Relaxed structures from a DFT study of these cases:
- Ni (Fm-3m)
- pseudomorphic Ni on Au(111)

They can include metastable forms and reference structures, such as a clean host or a free molecule. Learned potentials proposed many of the starting structures, and made any amorphous part.

Whole layers (Au8Ni, net moment 0.9 μB), relaxed in r2SCAN+rVV10 with the first 2 atoms held:
9
Lattice="2.8996 0 0 1.4498 2.5112 0 0 0 38.6" pbc="T T F"
Au 1.45 0.837 2
Au 2.9 1.674 4.367
Au 1.45 2.506 6.73
Au 1.45 0.827 9.101
Au 2.899 1.66 11.473
Au 1.45 2.495 13.848
Au 1.451 0.819 16.226
Au 2.9 1.655 18.62
Ni 1.448 2.492 20.613

Whole layers (Au8Ni, net moment 0.9 μB), relaxed in r2SCAN+rVV10 with the first 2 atoms held:
9
Lattice="2.8996 0 0 1.4498 2.5112 0 0 0 38.6" pbc="T T F"
Au 1.45 0.837 2
Au 2.9 1.674 4.367
Au 0 0 6.73
Au 1.45 0.837 9.099
Au 2.9 1.674 11.471
Au 0 0 13.846
Au 1.45 0.837 16.225
Au 2.9 1.674 18.634
Ni 1.45 0.837 20.638

Whole layers (Au8Ni, net moment 0.6 μB), relaxed in PBEsol with the first 2 atoms held:
9
Lattice="2.8872 0 0 1.4436 2.5004 0 0 0 38.4352" pbc="T T F"
Au 1.444 0.834 1.992
Au 2.887 1.667 4.349
Au 1.444 2.497 6.698
Au 1.444 0.827 9.059
Au 2.887 1.658 11.421
Au 1.444 2.489 13.784
Au 1.444 0.82 16.142
Au 2.888 1.653 18.503
Ni 1.444 2.487 20.491

Whole layers (Au8Ni, net moment 0.6 μB), relaxed in rev-vdW-DF2 with the first 2 atoms held:
9
Lattice="2.9225 0 0 1.4612 2.5309 0 0 0 38.9042" pbc="T T F"
Au 1.461 0.844 2.016
Au 2.922 1.687 4.402
Au 0 0 6.781
Au 1.461 0.844 9.172
Au 2.922 1.687 11.564
Au 1.461 2.531 13.958
Au 1.461 0.843 16.346
Au 2.922 1.687 18.738
Ni 1.461 2.53 20.748

Whole layers (Au8Ni, net moment 0.7 μB), relaxed in RPBE with the first 2 atoms held:
9
Lattice="2.9686 0 0 1.4843 2.5709 0 0 0 39.5179" pbc="T T F"
Au 1.484 0.857 2.048
Au 2.969 1.714 4.471
Au 1.484 2.569 6.888
Au 1.484 0.853 9.317
Au 2.969 1.708 11.748
Au 1.485 2.563 14.18
Au 1.485 0.848 16.608
Au 2.969 1.705 19.041
Ni 1.485 2.562 21.085

Whole layers (Au8Ni2, net moment 1.8 μB), relaxed in r2SCAN+rVV10 with the first 2 atoms held:
10
Lattice="2.8996 0 0 1.4498 2.5112 0 0 0 38.6" pbc="T T F"
Au 1.45 0.837 2
Au 2.9 1.674 4.367
Au 1.449 2.51 6.729
Au 1.449 0.835 9.104
Au 2.899 1.671 11.477
Au 1.449 2.506 13.854
Au 1.448 0.832 16.232
Au 2.898 1.668 18.632
Ni 1.448 2.505 20.677
Ni 1.448 0.831 22.348

Whole layers (Au8Ni2, net moment 1.6 μB), relaxed in r2SCAN+rVV10 with the first 2 atoms held:
10
Lattice="2.8996 0 0 1.4498 2.5112 0 0 0 38.6" pbc="T T F"
Au 1.45 0.837 2
Au 2.9 1.674 4.367
Au 2.899 0.001 6.729
Au 1.449 0.839 9.105
Au 2.899 1.677 11.478
Au 2.898 0.004 13.854
Au 1.448 0.841 16.229
Au 2.898 1.678 18.627
Ni 2.898 0.004 20.694
Ni 2.898 1.678 22.311

Whole layers (Au8Ni2, net moment 1.4 μB), relaxed in PBEsol with the first 2 atoms held:
10
Lattice="2.8872 0 0 1.4436 2.5004 0 0 0 38.4352" pbc="T T F"
Au 1.444 0.834 1.992
Au 2.887 1.667 4.349
Au 2.888 0.002 6.699
Au 1.445 0.838 9.061
Au 2.889 1.673 11.422
Au 2.89 0.008 13.786
Au 1.446 0.843 16.149
Au 2.89 1.677 18.52
Ni 2.89 0.01 20.564
Ni 1.447 0.844 22.216

Whole layers (Au8Ni2, net moment 1.4 μB), relaxed in rev-vdW-DF2 with the first 2 atoms held:
10
Lattice="2.9225 0 0 1.4612 2.5309 0 0 0 38.9042" pbc="T T F"
Au 1.461 0.844 2.016
Au 2.922 1.687 4.402
Au 2.923 0.004 6.781
Au 1.462 0.852 9.171
Au 2.924 1.699 11.561
Au 2.924 0.014 13.954
Au 1.464 0.86 16.348
Au 2.925 1.705 18.752
Ni 2.925 0.018 20.813
Ni 1.464 0.862 22.473

Whole layers (Au8Ni2, net moment 1.5 μB), relaxed in RPBE with the first 2 atoms held:
10
Lattice="2.9686 0 0 1.4843 2.5709 0 0 0 39.5179" pbc="T T F"
Au 1.484 0.857 2.048
Au 2.969 1.714 4.471
Au 0 0 6.887
Au 1.484 0.858 9.317
Au 2.969 1.715 11.744
Au 2.969 0.001 14.177
Au 1.484 0.858 16.611
Au 2.969 1.715 19.063
Ni 2.968 0.001 21.163
Ni 1.484 0.858 22.853

Whole layers (Au8Ni3, net moment 2.7 μB), relaxed in r2SCAN+rVV10 with the first 2 atoms held:
11
Lattice="2.8996 0 0 1.4498 2.5112 0 0 0 38.6" pbc="T T F"
Au 1.45 0.837 2
Au 2.9 1.674 4.367
Au 1.449 2.508 6.73
Au 1.447 0.829 9.102
Au 2.895 1.661 11.476
Au 1.443 2.493 13.85
Au 1.441 0.815 16.226
Au 2.89 1.649 18.619
Ni 1.44 2.486 20.656
Ni 1.44 0.812 22.396
Ni 2.89 1.649 24.104

Whole layers (Au8Ni3, net moment 2.6 μB), relaxed in r2SCAN+rVV10 with the first 2 atoms held:
11
Lattice="2.8996 0 0 1.4498 2.5112 0 0 0 38.6" pbc="T T F"
Au 1.45 0.837 2
Au 2.9 1.674 4.367
Au 4.349 2.511 6.728
Au 1.448 0.836 9.1
Au 2.897 1.673 11.473
Au 4.346 2.509 13.846
Au 1.445 0.834 16.222
Au 2.893 1.671 18.616
Ni 4.343 2.507 20.652
Ni 1.443 0.833 22.376
Ni 4.342 2.507 24.083

Whole layers (Au8Ni3, net moment 2 μB), relaxed in PBEsol with the first 2 atoms held:
11
Lattice="2.8872 0 0 1.4436 2.5004 0 0 0 38.4352" pbc="T T F"
Au 1.444 0.834 1.992
Au 2.887 1.667 4.349
Au 0 0.001 6.7
Au 1.444 0.836 9.064
Au 2.889 1.67 11.427
Au 2.889 0.004 13.793
Au 1.446 0.838 16.155
Au 2.889 1.672 18.529
Ni 2.889 0.005 20.569
Ni 1.446 0.838 22.303
Ni 2.889 1.672 23.989

Whole layers (Au8Ni3, net moment 2 μB), relaxed in rev-vdW-DF2 with the first 2 atoms held:
11
Lattice="2.9225 0 0 1.4612 2.5309 0 0 0 38.9042" pbc="T T F"
Au 1.461 0.844 2.016
Au 2.922 1.687 4.402
Au 2.924 0.003 6.781
Au 1.464 0.85 9.174
Au 2.926 1.697 11.565
Au 2.927 0.012 13.959
Au 1.467 0.858 16.351
Au 2.929 1.703 18.755
Ni 2.929 0.016 20.813
Ni 1.468 0.86 22.552
Ni 2.929 1.704 24.251

Whole layers (Au8Ni3, net moment 2.1 μB), relaxed in RPBE with the first 2 atoms held:
11
Lattice="2.9686 0 0 1.4843 2.5709 0 0 0 39.5179" pbc="T T F"
Au 1.484 0.857 2.048
Au 2.969 1.714 4.471
Au 2.97 0.003 6.888
Au 1.486 0.861 9.318
Au 2.971 1.72 11.747
Au 2.972 0.006 14.181
Au 1.487 0.863 16.612
Au 2.971 1.718 19.059
Ni 0.002 0.002 21.156
Ni 1.486 0.859 22.94
Ni 2.97 1.715 24.678

Whole layers (Au8Ni, net moment 0.9 μB), relaxed in r2SCAN+rVV10 with the first 2 atoms held:
9
Lattice="2.8996 0 0 1.4498 2.5112 0 0 0 38.6" pbc="T T F"
Au 1.45 0.837 2
Au 2.9 1.674 4.367
Au 0 0 6.731
Au 1.45 0.838 9.104
Au 2.9 1.675 11.48
Au 2.9 0.001 13.864
Au 1.45 0.838 16.253
Ni 2.9 1.675 18.254
Au 2.9 0.001 20.253

Whole layers (Au8Ni, net moment 0.8 μB), relaxed in r2SCAN+rVV10 with the first 2 atoms held:
9
Lattice="2.8996 0 0 1.4498 2.5112 0 0 0 38.6" pbc="T T F"
Au 1.45 0.837 2
Au 2.9 1.674 4.367
Au 1.451 2.511 6.73
Au 1.453 0.836 9.101
Au 2.903 1.673 11.474
Au 1.452 2.511 13.854
Au 1.437 0.846 16.241
Ni 2.898 1.677 18.247
Au 1.449 0.839 20.285

Whole layers (Au8Ni, net moment 0.4 μB), relaxed in PBEsol with the first 2 atoms held:
9
Lattice="2.8872 0 0 1.4436 2.5004 0 0 0 38.4352" pbc="T T F"
Au 1.444 0.834 1.992
Au 2.887 1.667 4.349
Au 1.444 2.5 6.7
Au 1.444 0.833 9.063
Au 2.887 1.665 11.427
Au 1.444 2.499 13.792
Au 1.444 0.831 16.151
Ni 2.887 1.665 18.158
Au 1.444 2.498 20.17

Whole layers (Au8Ni, net moment 0.4 μB), relaxed in rev-vdW-DF2 with the first 2 atoms held:
9
Lattice="2.9225 0 0 1.4612 2.5309 0 0 0 38.9042" pbc="T T F"
Au 1.461 0.844 2.016
Au 2.922 1.687 4.402
Au 0 0 6.781
Au 1.461 0.844 9.172
Au 2.922 1.687 11.565
Au 0 0 13.959
Au 1.461 0.843 16.346
Ni 2.922 1.687 18.368
Au 0 0 20.397

Whole layers (Au8Ni, net moment 0.5 μB), relaxed in RPBE with the first 2 atoms held:
9
Lattice="2.9686 0 0 1.4843 2.5709 0 0 0 39.5179" pbc="T T F"
Au 1.484 0.857 2.048
Au 2.969 1.714 4.471
Au 0 0 6.886
Au 1.484 0.857 9.313
Au 2.969 1.713 11.744
Au 1.484 2.57 14.177
Au 1.484 0.856 16.609
Ni 2.969 1.713 18.664
Au 1.484 2.57 20.725
